Relaxed surfaces of Sr3Ru3O13 (P-1)

Miller indices refer to the conventional cell with roughly a = 5.3 Å, b = 5.4 Å, c = 19.1 Å, alpha = 94.4°, beta = 97.2°, gamma = 90.5°. A slab's termination, or an adsorbate's site, needn't be the most stable one. Unless it was free, the lattice is the bulk crystal's, which may come from another functional.

A (113) slab (104 O, 24 Ru and 24 Sr atoms, net moment 11.3 μB), relaxed in r2SCAN with the first 64 atoms held:
152
Lattice="7.6253 0 0 -3.3743 23.5354 0 0 0 28.8351" pbc="T T F"
Sr -0.323 4.41 12.014
Ru 3.586 4.44 12.081
O 3.986 13.224 12.188
O 4.908 3.255 12.272
Ru 1.698 7.971 12.437
Sr 5.527 7.999 12.437
O 5.009 10.57 12.495
O 2.157 18.155 12.467
O 0.482 0.964 12.643
O 0.303 9.047 12.639
Sr -0.224 11.576 12.748
Ru 3.587 11.592 12.756
O 4.105 20.297 12.753
O 1.142 6.428 13.056
Sr -2.155 15.148 13.06
Ru 1.66 15.133 13.053
O 0.514 2.225 13.166
O 4.944 17.678 13.17
O 3.09 8.57 13.342
O 0.238 16.154 13.314
Sr -0.279 18.725 13.371
Ru 3.549 18.753 13.371
O 0.339 23.469 13.537
O 1.261 13.5 13.621
Ru 1.661 22.285 13.728
O 3.127 4.39 13.845
O 5.969 5.811 13.753
Sr -2.055 22.315 13.794
O 3.08 15.64 13.98
O 1.381 20.544 13.95
O -1.706 12.956 14.351
O 3.201 22.704 14.373
O 5.921 1.759 14.462
O 3.203 11.508 14.484
O 0.115 3.92 14.885
O 6.041 8.824 14.855
Sr 3.552 2.149 15.041
O -1.631 20.074 14.99
Ru -0.164 2.179 15.107
O 3.153 18.652 15.082
O 0.235 10.963 15.214
O 1.157 0.995 15.298
Sr 1.776 5.739 15.464
Ru 5.573 5.71 15.464
O 1.259 8.31 15.521
O -1.594 15.894 15.493
O 4.177 6.786 15.665
O 0.983 22.239 15.669
Ru -0.164 9.331 15.783
Sr 3.651 9.315 15.775
O 0.355 18.036 15.779
O 5.016 4.167 16.082
Sr 1.72 12.888 16.087
Ru 5.535 12.872 16.079
O 1.194 15.417 16.197
O 1.014 23.5 16.192
O 4.112 13.893 16.34
O -0.661 6.309 16.368
Ru -0.202 16.493 16.398
Sr 3.595 16.464 16.398
O 5.136 11.24 16.647
O 4.214 21.209 16.564
Ru -2.09 20.024 16.754
Sr 1.819 20.054 16.821
O 5.537 10.332 7.634
O 5.853 6.598 8.096
O -1.837 17.333 8.295
O 1.138 6.489 8.451
O -1.547 13.559 8.7
Ru -0.399 7.093 9.044
O -0.291 8.89 9.013
O 0.413 15.488 9.188
Sr 3.562 6.671 9.279
Ru 5.524 10.228 9.331
O 1.337 12.893 9.311
O 4.432 3.228 9.448
O -1.666 20.411 9.463
Sr 1.62 10.406 9.605
O 4.035 11.283 9.646
Ru -0.131 13.883 9.649
O 3.472 23.496 9.623
O 0.183 22.576 9.748
Sr 3.746 13.713 9.78
O 1.86 1.269 9.9
Ru -2.255 17.475 9.936
O 4.286 4.401 10.002
O 4.797 8.725 10.016
O 1.142 19.98 9.976
O 3.866 18.438 10.086
O -0.824 11.126 10.229
Sr 1.517 17.458 10.189
Ru -0.276 21.011 10.319
Sr 3.533 21.043 10.372
O 4.86 15.862 10.544
Ru 0.453 0.753 10.677
O -0.733 6.558 10.72
O 2.002 8.104 10.686
O 6.975 2.173 10.797
Sr 4.708 1.037 10.856
O -0.839 17.893 10.942
O 2.129 15.225 11.349
O -2.497 22.626 11.323
O 2.088 3.887 11.387
O -0.552 13.845 11.378
O 3.867 6.189 11.764
O 2.118 11.111 11.883
O -0.602 20.835 12.033
O 2.083 22.339 11.957
O 2.099 3.629 16.802
O 7.039 2.124 16.878
O -0.621 13.353 16.952
O -2.371 18.274 17.071
O -0.592 20.577 17.448
O 3.993 1.838 17.512
O -0.632 9.238 17.486
O 2.048 10.619 17.457
O 2.335 6.571 17.893
O 2.146 22.29 18.038
Sr -3.211 23.427 17.979
O -0.506 16.36 18.149
O 2.229 17.906 18.115
Ru 4.418 0.175 18.158
O 4.262 8.602 18.291
Sr 5.589 3.42 18.463
Ru 1.773 3.452 18.516
Sr -0.02 7.005 18.646
O 2.32 13.338 18.606
O 5.256 6.026 18.749
O 4.325 15.739 18.819
O -2.79 20.063 18.833
O 0.355 4.483 18.859
Ru 3.752 6.989 18.899
O -0.364 23.195 18.935
O 1.314 1.888 19.087
Sr 5.376 10.75 19.055
O 5.65 0.968 19.212
Ru 1.627 10.581 19.186
O 5.086 13.181 19.19
Sr -0.123 14.057 19.23
O 3.162 4.053 19.372
O -2.936 21.235 19.387
O 0.16 11.57 19.524
Ru 3.598 14.236 19.504
O 1.083 8.976 19.647
Sr -2.065 17.792 19.556
O 1.787 15.574 19.822
Ru 1.895 17.37 19.791
O 3.044 10.904 20.135
O 0.358 17.975 20.384
O 3.333 7.13 20.54
O 3.269 17.866 20.739
O 3.584 14.132 21.201

A (10-2) slab (78 O, 18 Ru and 18 Sr atoms, net moment 8.7 μB), relaxed in r2SCAN with the first 38 atoms held:
114
Lattice="5.4113 0 0 -1.5714 20.5772 0 0 0 28.8267" pbc="T T F"
Sr 1.329 5.257 12.578
Sr 2.484 19.181 12.587
O 2.671 9.434 12.677
Sr -0.366 12.475 12.675
O -0.047 3.056 12.804
O 1.034 17.025 12.782
O 0.703 7.654 12.943
O 3.314 1.042 13.009
O -0.934 14.989 13.026
O 0.608 0.05 13.436
O 3.418 6.566 13.353
O 1.758 14.311 13.566
O -0.166 10.014 13.722
Ru 4.041 2.446 13.809
Ru 1.382 9.127 13.777
Ru -0.219 16.374 13.84
O 1.79 11.908 14.028
O 3.857 17.526 14.023
O 2.741 3.622 14.065
O -0.065 5.183 14.804
O 2.002 10.8 14.798
O 1.05 19.087 14.762
Ru 4.01 6.335 14.986
Ru -0.249 20.262 15.018
O 3.957 12.695 15.104
Ru 2.409 13.582 15.05
O 2.034 8.398 15.261
O 4.754 2.082 15.391
O 0.374 16.143 15.474
O 2.049 1.09 15.817
O 4.725 7.72 15.801
O 3.088 15.055 15.884
O 2.758 5.683 16.045
O 3.838 19.652 16.023
Sr 1.307 3.528 16.24
Sr 4.158 10.234 16.151
O 1.121 13.275 16.15
Sr 2.462 17.451 16.249
O 2.448 7.463 7.326
O 5.088 1.383 7.639
O 0.821 15.633 7.551
O 0.054 12.97 7.718
Sr 2.553 17.354 8.033
Sr 1.142 3.35 8.13
O 1.999 19.7 8.057
O 3.509 4.391 8.34
O 0.758 5.686 8.3
Ru -0.079 14.497 8.53
O -0.63 18.44 8.463
Sr -0.147 10.561 8.603
O 3.092 12.301 8.691
Ru 4.056 0.631 8.826
Ru 1.632 7.166 8.772
O 3.748 15.26 8.759
O 2.412 9.931 8.9
O 2.514 1.466 9.086
O 0.151 8.122 9.098
O 2.589 8.732 9.6
O 5.009 2.953 9.993
O 1.204 17.131 10.036
Ru 3.853 4.387 10.06
O 0.548 14.289 10.148
Ru -0.166 18.269 10.143
O 2.508 6.339 10.166
Ru 2.721 11.612 10.235
O 4.864 0.05 10.303
O 1.035 11.395 10.69
O 4.097 10.632 10.813
O 4.902 5.528 10.912
O 2.533 3.65 11.001
O 3.867 17.543 10.996
O 0.521 19.648 11.009
O 3.106 13.027 11.309
Sr 1.286 1.454 11.374
Sr 4.216 8.006 11.351
Sr 2.517 15.371 11.391
Sr 1.275 7.338 17.436
Sr 4.077 0.677 17.453
O 0.686 9.681 17.518
Sr -0.425 14.703 17.476
O 3.271 3.061 17.818
O -0.076 5.166 17.831
O 1.259 19.058 17.826
O -1.111 17.18 17.915
O -0.306 12.077 18.014
O 2.757 11.314 18.137
O 0.499 2.082 18.524
Ru 1.071 11.096 18.591
Ru 3.958 4.439 18.683
O 3.244 8.419 18.679
O 1.283 16.37 18.661
O 2.588 5.578 18.791
Ru -0.061 18.322 18.766
O -1.218 19.756 18.834
O 1.202 13.977 19.227
O 2.849 0.666 19.741
O 3.64 14.587 19.728
O 1.379 12.778 19.927
Ru 1.307 1.501 20.001
O 0.043 7.449 20.068
O 0.699 10.408 20.136
Ru 2.16 15.543 20.054
Sr 3.938 12.148 20.224
Ru 3.871 8.212 20.297
O 4.421 4.269 20.364
O 3.033 17.023 20.527
O 0.282 18.317 20.487
Sr 2.65 19.359 20.697
O 1.792 3.008 20.77
Sr 1.239 5.355 20.794
O 3.737 9.739 21.108
O 0.275 0.749 21.188
O 2.97 7.076 21.276
O 1.343 15.246 21.501

A (10-2) slab (130 O, 30 Ru and 30 Sr atoms, net moment 13.2 μB), relaxed in r2SCAN with the first 38 atoms held:
190
Lattice="5.4113 0 0 -1.5714 20.5772 0 0 0 38.5821" pbc="T T F"
Sr 4.007 0.735 17.464
Sr 1.281 7.389 17.455
O 2.622 11.566 17.554
Sr -0.415 14.607 17.553
O -0.096 5.188 17.682
O 0.985 19.157 17.659
O 0.655 9.785 17.82
O 3.266 3.173 17.887
O -0.982 17.12 17.903
O 3.369 8.697 18.23
O 0.56 2.181 18.313
O 1.709 16.442 18.443
O -0.214 12.145 18.6
Ru 3.992 4.578 18.686
Ru 1.334 11.258 18.654
Ru -0.267 18.506 18.718
O 2.693 5.753 18.942
O 1.741 14.04 18.906
O 3.808 19.657 18.901
O 2.573 0.641 19.64
O -0.114 7.314 19.681
O 1.953 12.932 19.676
Ru 1.274 1.817 19.896
Ru 3.961 8.466 19.864
Ru 2.361 15.714 19.928
O 3.908 14.826 19.982
O 1.985 10.53 20.139
O 4.706 4.213 20.269
O 0.325 18.274 20.352
O 2 3.221 20.695
O -0.735 9.851 20.679
O 3.04 17.187 20.762
O -0.05 1.207 20.9
O 2.709 7.815 20.923
Sr 4.109 12.365 21.029
O 1.072 15.406 21.028
Sr 1.258 5.659 21.118
Sr 2.414 19.583 21.127
O 2.308 7.53 7.254
O 0.996 15.565 7.549
O 5.07 1.438 7.691
O 0.127 12.921 7.725
Sr 2.621 17.391 8.148
Sr 1.11 3.403 8.238
O 2.043 19.743 8.182
O 3.508 4.46 8.328
O 0.725 5.754 8.38
O -0.549 18.507 8.398
Ru 0.034 14.472 8.509
Sr -0.252 10.537 8.644
O 3.869 15.238 8.697
Ru 1.629 7.235 8.772
O 3.176 12.369 8.806
Ru 4.049 0.715 8.901
O 2.417 10.017 8.885
O 2.471 1.482 9.143
O 0.188 8.183 9.242
O 2.694 8.787 9.499
O 4.886 2.968 10.031
O 1.102 17.066 10.037
Ru 3.783 4.456 10.061
O 2.566 6.418 10.125
O 0.633 14.238 10.134
Ru -0.171 18.304 10.099
Ru 2.669 11.675 10.297
O 4.858 0.126 10.377
O 0.973 11.419 10.664
O 3.732 17.596 10.759
O 2.371 3.749 10.891
O 4.847 5.55 10.964
O 3.963 10.641 10.968
O 0.465 19.653 11.036
Sr 1.268 1.508 11.449
O 3.028 13.048 11.403
Sr 4.129 8.028 11.461
Sr 2.49 15.433 11.478
O 1.952 9.013 12.313
Sr 2.515 19.215 12.522
Sr 1.235 5.272 12.639
Sr -0.367 12.413 12.71
O -0.141 3.094 12.849
O 1.015 17.094 12.802
O 3.339 1.047 12.974
O -0.923 14.948 12.958
O 3.201 6.572 13.375
O 0.592 0.072 13.471
O 0.212 7.422 13.483
O 1.635 14.417 13.618
O 1.798 11.91 13.847
Ru -0.185 16.304 13.826
Ru 3.992 2.437 13.865
Ru 1.154 9.035 13.851
O -0.338 10.019 13.855
O 3.839 17.445 13.885
O 2.607 3.529 13.987
O 2.102 10.753 14.491
O 1.096 19.124 14.746
O -0.168 5.091 14.816
Ru 4.116 6.453 14.881
Ru 2.346 13.558 15.022
Ru -0.23 20.254 15.029
O 3.901 12.695 15.068
O 2.021 8.49 15.293
O 4.715 2.101 15.441
O 0.276 16.169 15.519
O 2.035 1.105 15.817
O 2.826 5.743 15.924
O 2.981 14.994 15.944
O 4.662 7.742 15.952
O 3.86 19.623 16.022
O 1.054 13.142 16.089
Sr 1.327 3.579 16.24
Sr 4.091 10.23 16.201
Sr 2.471 17.418 16.202
Sr 3.938 2.816 22.342
Sr 1.224 9.554 22.38
Sr -0.397 16.742 22.381
O 2.64 13.83 22.493
O -0.165 7.348 22.56
O 0.713 11.978 22.638
O -0.968 19.23 22.63
O 2.44 0.651 22.658
O 3.23 5.29 22.765
O 0.55 4.294 23.141
O 3.419 10.803 23.063
O 1.674 18.482 23.289
O -0.206 14.277 23.514
Ru 3.925 6.718 23.553
Ru 1.348 13.413 23.56
Ru -0.422 20.519 23.701
O 0.023 1.303 23.766
O 2.599 7.848 23.837
O 1.593 16.219 24.091
O 2.659 2.865 24.595
Ru 1.274 3.957 24.717
O -0.145 9.527 24.697
O 1.896 15.062 24.735
O 4.032 16.953 24.727
Ru 2.541 17.937 24.731
Ru 3.88 10.668 24.756
O 2.059 12.554 24.964
O 4.674 6.323 25.111
O 3.482 19.549 25.099
O 0.494 20.4 25.207
O 1.926 5.348 25.608
O -0.794 12.023 25.624
O -0.005 3.3 25.733
O 2.679 9.877 25.78
Sr 4.03 1.122 25.943
Sr 4.061 14.558 25.872
Sr 1.179 7.757 26.06
O 1.743 17.959 26.269
Sr 3.998 4.886 27.133
Sr 1.205 11.538 27.104
Sr -0.435 18.944 27.121
O 0.666 13.924 27.179
O 3.229 7.319 27.547
O 0.418 0.845 27.619
O -0.269 16.331 27.614
O 2.894 2.645 27.691
O -0.038 9.376 27.823
O 2.722 15.553 27.918
O 0.407 6.269 28.205
Ru 1.026 15.297 28.285
O 3.062 12.734 28.448
Ru 1.483 1.938 28.521
Ru 3.865 8.668 28.483
O 2.593 9.906 28.545
O 1.129 20.554 28.457
O 0.38 3.426 28.551
O 1.001 18.185 29.083
O 3.506 18.789 29.34
O 2.795 4.913 29.439
Ru 1.217 5.679 29.681
O 1.277 16.955 29.697
O 0.519 14.603 29.776
Ru 2.065 19.737 29.81
O -0.175 11.734 29.885
Sr 3.946 16.435 29.938
Ru 3.66 12.5 30.074
O 4.54 0.641 30.202
O 4.243 8.465 30.185
O 1.757 1.935 30.254
Sr 4.155 2.991 30.344
O 1.652 7.229 30.4
Sr 1.073 9.58 30.434
O 0.195 4.956 30.891
O 3.567 14.051 30.857
O 2.699 11.407 31.034
O 1.386 19.441 31.328

A (011) slab (78 O, 18 Ru and 18 Sr atoms, net moment 8.4 μB), relaxed in r2SCAN with the first 44 atoms held:
114
Lattice="5.3233 0 0 2.3436 20.0808 0 0 0 30.1074" pbc="T T F"
O 1.279 9.689 12.08
Sr 2.579 7.554 12.209
O 4.935 11.721 12.246
O 2.584 13.944 12.781
Sr 4.94 18.111 12.818
O 6.24 15.975 12.946
O 1.286 2.498 13.282
Sr 5.239 4.688 13.257
O 3.291 0.485 13.429
Sr 2.612 11.364 13.513
O 3.944 9.141 13.735
O 5.88 7.126 13.831
O 2.951 19.55 13.844
Ru 2.264 15.259 13.944
O 3.327 16.672 14.131
O 3.24 6.05 14.232
Ru 2.574 1.844 14.308
O 3.872 3.002 14.656
Ru 5.239 8.506 14.742
O 6.102 12.505 14.712
O 3.865 14.421 14.927
O 1.315 9.527 15.012
O 6.155 17.999 15.095
O 3.605 13.105 15.181
O 6.691 15.021 15.395
Ru 2.231 19.02 15.365
O 1.254 4.443 15.451
Ru 2.552 5.601 15.8
O 1.886 1.395 15.876
O 4.143 10.854 15.976
Ru 5.206 12.267 16.163
O 4.569 0.319 16.276
O 4.518 7.976 16.263
O 3.525 18.385 16.372
Sr 4.858 16.162 16.595
O 1.835 6.961 16.678
O 3.84 4.947 16.825
Sr 5.21 2.757 16.851
O 6.553 11.551 17.161
Sr 2.53 9.415 17.29
O 4.886 13.582 17.326
O 2.534 15.805 17.862
Sr 4.891 19.972 17.898
O 6.19 17.836 18.027
O 6.847 14.458 7.528
O 2.625 11.975 7.729
O 1.671 1.009 8.039
Sr 5.166 16.245 8.007
O 5.55 18.689 8.223
O 4.22 7.585 8.416
Sr 5.406 2.895 8.517
O 5.783 5.289 8.609
Ru 2.425 13.418 8.68
O 2.92 17.516 8.723
Sr 2.673 9.504 8.835
O 3.135 4.021 9.031
O 3.708 14.638 8.979
Ru 2.682 0.033 9.089
O 4.131 1.014 9.472
Ru 5.226 6.677 9.526
O 5.937 10.595 9.576
O 1.372 7.604 9.885
O 6.545 13.306 9.905
O 3.73 12.521 9.995
O 6.285 16.094 10.125
O 3.449 11.225 10.314
Ru 2.335 17.191 10.333
O 1.374 2.636 10.527
O 4.259 19.681 10.631
Ru 2.669 3.877 10.716
O 4.351 6.02 10.939
O 4.152 8.917 10.931
Ru 5.188 10.365 11.13
O 6.973 18.558 11.226
O 3.656 16.508 11.277
Sr 4.945 14.258 11.527
O 1.791 5.156 11.576
O 3.937 3.114 11.688
Sr 5.285 0.893 11.775
Sr 5.164 6.552 18.333
O 1.189 4.331 18.419
O 3.335 2.289 18.532
Sr 2.524 13.268 18.58
O 3.813 11.018 18.831
O 5.82 8.968 18.881
Ru 2.282 17.161 18.977
O 0.775 1.425 19.168
O 3.318 18.609 19.177
Ru 2.457 3.568 19.392
O 3.211 7.845 19.477
O 3.752 4.809 19.581
Ru 5.135 10.335 19.774
O 4.02 16.301 19.794
O 6.508 11.432 19.982
O 3.739 15.005 20.113
O 6.248 14.22 20.202
O 6.097 19.922 20.222
O 6.856 16.931 20.532
Ru 5.223 0.768 20.582
O 0.995 6.432 20.635
Ru 2.444 7.412 21.018
O 1.991 3.424 21.077
O 3.762 12.888 21.128
Sr 4.796 18.022 21.273
O 4.55 10.01 21.384
Ru 5.045 14.108 21.427
O 4.667 2.156 21.498
Sr 5.043 4.55 21.591
O 3.249 19.941 21.692
O 1.92 8.837 21.885
O 3.455 6.436 22.069
Sr 2.304 11.281 22.101
O 4.845 15.551 22.379
O 5.946 13.068 22.579

A (11-2) slab (78 O, 18 Ru and 18 Sr atoms, net moment 9.7 μB), relaxed in r2SCAN with the first 50 atoms held:
114
Lattice="7.6253 0 0 0.7482 19.4575 0 0 0 27.5913" pbc="T T F"
Ru 2.962 0.17 11.419
Sr 6.777 0.154 11.426
O 7.74 14.596 11.402
O 0.514 12.193 11.639
O 3.488 4.404 11.882
O 3.605 7.505 11.968
O 5.016 15.682 11.962
O 5.133 18.783 12.049
O 0.482 10.994 12.291
Sr 1.096 3.575 12.505
Ru 4.911 3.559 12.512
O 0.881 8.591 12.529
O 2.579 1.461 12.57
O 6.331 4.599 12.701
O 5.921 12.908 12.816
Sr 3.552 13.604 12.877
Ru 7.461 13.674 12.895
O 2.218 15.837 12.88
O 8.052 17.937 13.324
O 7.236 1.687 13.453
O 1.657 5.936 13.454
O 5.494 9.105 13.548
Ru 3.048 7.016 13.557
Sr 6.845 6.998 13.579
O 3.714 11.042 13.655
O 1.157 13.078 13.937
O 7.002 15.015 14.043
Ru 1.822 17.104 14.034
Sr 5.65 17.122 14.012
O 4.511 2.975 14.139
O 3.214 18.183 14.137
O 4.444 6.183 14.267
O 2.652 8.283 14.711
Ru 5.035 10.446 14.696
Sr 1.319 10.516 14.714
O 6.575 11.211 14.775
O 5.417 0.063 14.89
O 1.544 3.201 15.021
Sr 3.027 1.087 15.087
Ru 6.837 1.103 15.079
O 3.99 15.528 15.062
O 4.388 13.126 15.3
O 7.363 5.337 15.542
O 7.48 8.437 15.629
O 1.266 16.615 15.623
O 0.634 0.258 15.709
O 4.357 11.926 15.952
Ru 1.16 4.492 16.173
Sr 4.97 4.508 16.165
O 4.756 9.524 16.189
O 1.468 1.371 7.822
O 7.029 3.219 8.2
O 6.785 6.835 8.201
O 4.465 12.781 8.16
Ru 0.96 2.672 8.804
O 1.63 12.341 8.836
O 2.341 3.843 8.913
Sr 4.717 3.061 9.07
O 6.011 14.97 9.276
Ru 3.209 12.831 9.368
Sr 6.72 12.594 9.608
O 5.21 5.357 9.737
O 4.186 17.101 9.699
Ru 6.74 6.411 9.839
O 3.491 0.932 9.934
O 0.832 7.749 9.977
Sr 2.689 6.103 10.078
O 6.91 10.093 10.173
O 3.075 14.38 10.24
O 0.306 5.205 10.425
O 2.304 9.885 10.388
Ru 5.547 16.247 10.37
O 6.994 17.316 10.419
O 0.6 2.064 10.453
Sr 1.732 16.343 10.495
O 4.178 12.046 10.707
Ru 0.744 9.367 10.943
O 6.091 7.486 11.084
O 2.231 18.659 11.175
O 5.388 2.323 11.332
Sr 4.65 9.723 11.387
Sr 7.847 14.416 16.227
O 6.359 2.342 16.257
O 2.638 5.463 16.416
O 6.382 16.658 16.491
Ru 4.128 14.747 16.645
O 0.681 12.08 16.896
O 3.516 2.6 17.14
Sr 3.136 7.78 17.097
O 5.501 6.805 17.173
Ru 6.947 7.874 17.222
O 2.583 14.187 17.184
O 4.535 18.913 17.158
O 1.794 9.746 17.347
O 5.591 14.032 17.417
Sr 2.154 17.998 17.537
O 4.025 16.355 17.614
O 0.629 3.734 17.659
Ru 5.74 17.724 17.744
O 7.252 18.791 17.841
O 0.683 7.022 17.893
Sr 5.779 11.53 17.983
Ru 1.658 11.291 18.227
O 6.484 9.152 18.314
Sr 7.025 1.619 18.523
O 1.77 0.823 18.686
Ru 3.152 1.992 18.788
O 3.238 11.776 18.76
O 0.854 15.807 18.781
O 4.709 1.443 19.39
O 8.032 11.332 19.44
O 5.683 17.304 19.382
O 2.651 3.295 19.772
O 0.773 15.272 19.871

A (1-10) slab (78 O, 18 Ru and 18 Sr atoms, net moment 8.1 μB), relaxed in r2SCAN with the first 38 atoms held:
114
Lattice="7.5561 0 0 -2.7417 18.8674 0 0 0 26.1243" pbc="T T F"
O -0.321 10.283 11.51
O 4.244 13.107 11.513
O 3.325 16.181 11.534
O 3.189 0.318 11.716
O 2.348 3.358 11.698
O -0.557 6.404 11.795
Ru -1.888 14.034 11.965
Sr 1.874 14.057 11.95
Sr 0.836 1.287 12.161
Ru 4.617 1.27 12.158
Sr 4.693 7.469 12.22
Ru 0.878 7.402 12.314
O 6.042 0.288 12.546
O 4.569 10.136 12.475
O -0.478 13.148 12.514
O 0.373 16.133 12.517
O 2.093 6.13 12.568
O 6.958 3.36 12.737
O 2.45 8.501 13.057
O 2.115 9.825 13.067
O 5.163 14.967 13.387
O 4.191 2.193 13.607
O 5.042 5.178 13.61
O -0.005 8.19 13.65
O 2.471 12.196 13.556
O -1.478 18.039 13.578
Ru 3.686 10.924 13.811
Sr -0.129 10.857 13.904
Sr 3.729 17.039 13.964
Ru -0.052 17.057 13.967
Sr 2.691 4.269 14.174
Ru 6.452 4.292 14.159
O 5.122 11.922 14.329
O 2.217 14.968 14.427
O 1.375 18.009 14.408
O 1.239 2.145 14.59
O 0.32 5.22 14.612
O 4.885 8.043 14.615
O 2.41 15.206 6.839
O 4.853 8.498 6.932
O 1.305 2.485 7.038
O 0.352 13.501 7.574
O 6.903 0.656 7.855
O 3.364 6.511 7.861
Ru 1.879 14.179 8.1
Ru 0.868 1.426 8.302
Ru 4.763 7.513 8.31
Sr -1.989 14.046 8.359
Sr 4.579 1.293 8.515
O 3.249 13.079 8.466
O 2.268 0.325 8.616
O 5.999 6.262 8.575
Sr 1.194 7.549 8.591
O 4.332 16.163 8.766
O 1.145 10.146 8.887
O 3.348 3.357 8.996
O -1.169 8.604 9.054
O 6.082 9.922 9.137
O 1.444 15.156 9.536
O 1.348 5.282 9.726
O 3.868 8.314 9.675
O -1.236 12.248 9.658
O 2.298 18.082 9.691
O 0.427 2.344 9.775
Ru 0.023 11.005 9.984
Sr 3.576 10.904 10.085
Ru 3.762 17.136 10.103
Sr -0.032 17.184 10.244
Ru 2.76 4.375 10.3
Sr 6.562 4.467 10.422
O 1.387 12.116 10.525
O -1.445 15.082 10.592
O -2.406 18.148 10.571
O 4.169 5.352 10.748
O 5.134 2.242 10.768
O 1.175 8.218 10.826
O 3.39 10.108 15.299
O 0.396 12.974 15.376
O -0.57 16.085 15.357
O 6.009 3.244 15.533
O 6.97 0.178 15.553
O 3.178 6.211 15.599
Sr -1.998 13.86 15.702
Ru 1.804 13.951 15.824
Sr 4.596 1.143 15.881
Ru 0.802 1.191 16.022
Sr 0.989 7.422 16.039
Ru 4.541 7.321 16.14
O 4.137 15.983 16.35
O 2.266 0.245 16.434
O 0.697 10.012 16.449
O 3.216 13.044 16.399
O 5.8 6.079 16.466
O 3.121 3.171 16.589
O 6.039 8.405 16.987
O 5.733 9.722 17.07
O 1.217 14.97 17.129
O 3.419 8.18 17.237
O 0.232 2.163 17.358
Sr 3.37 10.777 17.534
O -1.434 12.064 17.549
O 2.297 18.002 17.508
Sr -0.015 17.033 17.609
O 1.315 5.247 17.658
Sr 6.553 4.281 17.765
Ru -0.198 10.814 17.814
Ru 3.697 16.901 17.822
Ru 2.686 4.147 18.024
O 1.201 11.816 18.264
O -2.339 17.67 18.269
O 4.213 4.825 18.55
O 3.26 15.841 19.086
O -0.289 9.828 19.192
O 2.154 3.121 19.286

A (1-11) slab (78 O, 18 Ru and 18 Sr atoms, net moment 9.4 μB), relaxed in r2SCAN with the first 66 atoms held:
114
Lattice="7.5561 0 0 1.0989 19.3807 0 0 0 30.3925" pbc="T T F"
O 4.191 0.546 12.033
O 4.244 11.658 12.124
O 5.216 16.776 12.218
O 4.569 8.556 12.483
O 5.042 3.472 12.622
O 2.45 6.839 12.733
Sr 1.874 12.504 12.74
O 3.325 14.668 12.749
Ru 5.668 12.478 12.75
O 1.239 0.305 12.987
Sr 2.691 2.469 12.996
Ru 6.452 2.495 12.986
O 2.115 8.135 13.003
O 7.078 11.502 13.114
O 7.551 6.417 13.253
O 8.003 17.578 13.519
O 0.32 3.315 13.612
O 7.929 14.428 13.704
Ru 3.686 9.066 13.948
O 2.471 10.363 13.949
Sr 7.427 8.982 14.027
O 6.063 1.181 14.098
Ru 1.875 18.424 14.138
Sr 5.65 18.441 14.145
O 4.885 6.083 14.17
O 5.163 13.113 14.327
O 3.3 17.385 14.326
O 5.122 9.943 14.652
O 3.158 4.149 14.792
O 3.117 0.979 15.118
O 6.078 16.087 15.119
O 3.395 8.008 15.275
O 2.217 12.91 15.347
Sr 3.729 15.032 15.3
Ru 7.504 15.048 15.306
Sr 0.853 5.11 15.418
O 5.809 3.729 15.496
Ru 4.594 5.026 15.497
O 1.45 19.045 15.741
O 7.959 10.776 15.833
O 1.375 15.895 15.926
O 0.729 7.675 16.192
O 1.202 2.59 16.331
O 6.165 5.957 16.442
Sr 5.589 11.622 16.449
Ru 1.828 11.597 16.459
O 7.041 13.786 16.458
Ru 2.612 1.613 16.695
Sr 6.406 1.588 16.705
O 5.83 7.253 16.712
O 6.054 18.805 16.695
O 3.237 10.62 16.823
O 3.71 5.535 16.962
O 4.163 16.696 17.227
O 4.036 2.434 17.321
O 4.088 13.546 17.412
Sr 3.587 8.101 17.736
Ru 7.402 8.185 17.657
O 6.186 9.482 17.657
O 2.223 0.3 17.807
Ru 5.591 17.543 17.847
O 1.044 5.202 17.879
Sr 1.81 17.559 17.853
O 1.322 12.232 18.036
O 7.016 16.504 18.035
O 1.281 9.061 18.361
O 3.186 2.588 7.773
O 1.129 4.055 8.82
Ru 2.662 3.327 9.224
O 5.224 1.208 9.355
Sr 6.393 3.4 9.553
O 4.062 4.321 9.733
O 4.354 18.486 9.769
O 4.174 15.127 10.076
O 2.309 2.011 10.378
Ru 5.751 19.315 10.42
O 0.966 7.236 10.576
O 7.206 18.249 10.552
Sr 2.021 19.247 10.584
O 6.889 5.172 11.034
O 2.259 16.862 11.329
O 7.026 1.859 11.411
Ru 3.788 15.92 11.532
O 2.033 4.668 11.621
O 6.307 13.685 11.634
Ru 0.84 6.001 11.741
Sr 7.451 15.993 11.689
Sr 4.598 5.922 11.792
O 6.722 3.291 18.464
Sr 7.288 14.104 18.901
O 2.123 15.255 18.856
Sr 4.599 4.433 19.038
O 7.109 7.134 19
Ru 3.556 14.163 19.01
Ru 0.592 4.175 19.226
O 1.665 2.843 19.45
O 4.202 9.994 19.431
O 5.328 18.265 19.373
O 6.106 11.906 19.461
O 4.276 6.819 19.743
O 4.969 14.95 19.672
Sr 1.878 10.686 20.047
O 2.979 12.955 20.131
O 2.282 5.061 20.315
O 7.126 4.901 20.488
Ru 5.521 10.534 20.516
O 7.193 9.896 20.761
O 2.038 6.246 20.882
Ru 3.683 7.446 21.317
Sr 7.338 7.458 21.321
O 2.329 8.604 21.504
O 5.119 8.652 21.478
O 4.891 11.37 21.838
O 4.166 6.493 22.652
